Relaxed surfaces of Fe6CoGe (R3m)

Miller indices refer to the conventional cell with roughly a = 4.1 Å, c = 20.0 Å. A slab's termination, or an adsorbate's site, needn't be the most stable one. Unless it was free, the lattice is the bulk crystal's, which may come from another functional.

A (0001) slab (2 Co, 12 Fe and 2 Ge atoms, net moment 34.9 μB), relaxed in r2SCAN with the first 6 atoms held:
16
Lattice="4.0383 0 0 -2.0192 3.4973 0 0 0 26.5212" pbc="T T F"
Fe 0 2.332 11.193
Co 0 0 11.946
Ge 2.019 1.166 12.808
Fe 0 2.332 13.713
Fe 0 0 14.445
Fe 2.019 1.166 15.347
Fe 0 0 7.155
Fe 2.019 1.166 7.942
Fe 0 2.332 8.594
Fe 0 0 9.521
Fe 2.019 1.166 10.309
Fe 0 2.332 16.155
Fe 0 0 16.885
Fe 2.019 1.166 17.954
Co 0 2.332 18.533
Ge 0 0 19.356

A (0001) slab (4 Co, 24 Fe and 4 Ge atoms, net moment 70.2 μB), relaxed in r2SCAN with the first 10 atoms held:
32
Lattice="4.0383 0 0 0 6.9945 0 0 0 27.4269" pbc="T T F"
Fe 0 0 12.099
Fe 2.019 3.497 12.099
Co 2.019 1.166 12.851
Co 0 4.663 12.851
Ge 0 2.332 13.713
Ge 2.019 5.829 13.713
Fe 0 0 14.619
Fe 2.019 3.497 14.619
Fe 2.019 1.166 15.351
Fe 0 4.663 15.351
Ge 0 0.018 7.208
Fe 2.019 1.294 7.897
Fe 0 4.581 8.004
Fe 2.019 5.918 8.668
Fe 0 2.252 8.809
Fe 2.019 3.528 9.44
Fe 0 6.976 9.658
Fe 2.019 1.181 10.412
Fe 0 4.65 10.395
Fe 0 2.339 11.209
Fe 2.019 5.82 11.19
Fe 0 2.337 16.249
Fe 2.019 5.821 16.255
Fe 2.019 3.513 17.066
Fe 0 6.979 17.064
Fe 2.019 1.182 17.781
Fe 0 4.651 17.96
Fe 0 2.288 18.794
Fe 2.019 5.879 18.756
Co 2.019 3.498 19.366
Co 0 6.99 19.431
Ge 2.019 1.153 20.255

A (01-18) slab (6 Co, 36 Fe and 6 Ge atoms, net moment 106.1 μB), relaxed in r2SCAN with the first 16 atoms held:
48
Lattice="4.0383 0 0 0 11.4504 0 0 0 24.3751" pbc="T T F"
Co 0 1.476 11.131
Fe 2.019 5.775 11.137
Fe 0 10.062 11.128
Fe 2.019 0.09 11.194
Ge 2.019 2.926 11.157
Fe 0 4.401 11.218
Fe 0 7.248 11.196
Fe 2.019 8.662 11.172
Ge 0 0.078 13.186
Fe 2.019 1.553 13.247
Fe 0 2.927 13.166
Fe 2.019 4.4 13.225
Fe 0 5.814 13.201
Fe 2.019 7.214 13.157
Fe 0 8.692 13.223
Co 2.019 10.078 13.16
Fe 0 4.29 7.031
Ge 2.019 8.583 6.981
Fe 0 1.459 7.126
Fe 2.019 2.919 7.145
Fe 0 10.075 7.138
Fe 2.019 11.444 7.112
Fe 2.019 5.837 7.188
Co 0 7.204 7.191
Fe 0 0.043 9.136
Fe 2.019 1.456 9.091
Fe 0 2.935 9.14
Co 2.019 4.335 9.083
Ge 0 5.771 9.147
Fe 0 8.627 9.141
Fe 2.019 7.258 9.173
Fe 2.019 10.071 9.152
Fe 2.019 0.077 15.22
Fe 2.019 2.979 15.222
Fe 0 4.395 15.185
Fe 2.019 5.878 15.242
Co 0 7.217 15.199
Ge 2.019 8.665 15.206
Fe 0 1.565 15.273
Fe 0 10.144 15.286
Co 2.019 4.394 17.129
Fe 0 8.642 17.143
Fe 0 0.105 17.229
Fe 2.019 1.513 17.222
Fe 0 3.046 17.219
Fe 2.019 10.124 17.331
Ge 0 5.8 17.365
Fe 2.019 7.254 17.361

A (01-15) slab (4 Co, 24 Fe and 4 Ge atoms, net moment 71.7 μB), relaxed in r2SCAN with the first 12 atoms held:
32
Lattice="4.0383 0 0 2.0192 8.838 0 0 0 24.2916" pbc="T T F"
Fe 4.038 3.718 10.328
Fe 2.019 2.4 10.722
Ge 4.038 0.95 11.001
Co 4.038 8.371 11.309
Fe 2.019 7.037 11.689
Fe 4.038 5.583 11.964
Fe 2.019 4.23 12.328
Fe 4.038 2.859 12.676
Fe 2.019 1.412 12.957
Fe 4.038 0.093 13.351
Ge 4.038 7.481 13.63
Co 2.019 6.065 13.938
Fe 4.038 0.02 7.241
Fe 4.038 7.361 7.434
Fe 2.019 6.006 7.77
Fe 4.038 4.646 8.078
Ge 2.019 3.169 8.285
Co 4.038 1.872 8.738
Fe 2.019 0.528 8.977
Fe 2.019 7.892 9.347
Fe 4.038 6.521 9.708
Fe 2.019 5.131 10.051
Fe 4.038 4.775 14.299
Fe 2.019 3.311 14.59
Fe 4.038 1.932 14.95
Fe 2.019 0.497 15.488
Fe 2.019 7.885 15.499
Fe 4.038 6.632 16.102
Ge 2.019 5.221 16.365
Co 4.038 3.808 16.468
Fe 2.019 2.572 16.85
Fe 4.038 0.955 17.056

A (11-20) slab (6 Co, 36 Fe and 6 Ge atoms, net moment 106.2 μB), relaxed in r2SCAN:
48
Lattice="6.9945 0 0 2.3315 6.6434 0 0 0 24.2358" pbc="T T F"
Ge 4.687 3.294 6.919
Fe 2.375 4.251 6.998
Fe 7 0.043 7.107
Fe 4.643 0.762 7.064
Fe 2.306 1.713 7.147
Fe 6.995 4.906 7.104
Fe 4.672 5.86 7.107
Co 6.985 2.442 7.172
Fe 3.497 0.004 9.097
Fe 1.165 0.791 9.094
Fe 5.805 1.687 9.106
Co 3.506 2.467 9.084
Ge 1.177 3.318 9.105
Fe 5.815 4.198 9.066
Fe 3.486 4.939 9.083
Fe 8.153 5.836 9.058
Fe 6.988 0.004 11.106
Fe 4.656 0.78 11.121
Fe 2.333 1.694 11.109
Co 6.998 2.447 11.112
Ge 4.671 3.307 11.103
Fe 2.338 4.218 11.114
Fe 6.997 4.947 11.105
Fe 4.663 5.847 11.112
Fe 3.491 0.004 13.13
Fe 1.159 0.78 13.115
Fe 5.83 1.694 13.126
Co 3.5 2.447 13.124
Ge 1.174 3.307 13.133
Fe 5.835 4.218 13.121
Fe 3.5 4.947 13.13
Fe 8.16 5.847 13.123
Fe 6.994 0.004 15.139
Fe 4.663 0.791 15.142
Fe 2.308 1.687 15.13
Ge 4.674 3.318 15.13
Co 7.003 2.467 15.152
Fe 2.318 4.198 15.17
Fe 6.983 4.939 15.153
Fe 4.656 5.836 15.178
Fe 3.503 0.043 17.129
Fe 5.803 1.713 17.089
Co 3.488 2.442 17.064
Fe 3.498 4.906 17.132
Fe 8.169 5.86 17.129
Fe 1.146 0.762 17.172
Fe 5.872 4.251 17.237
Ge 1.19 3.294 17.317
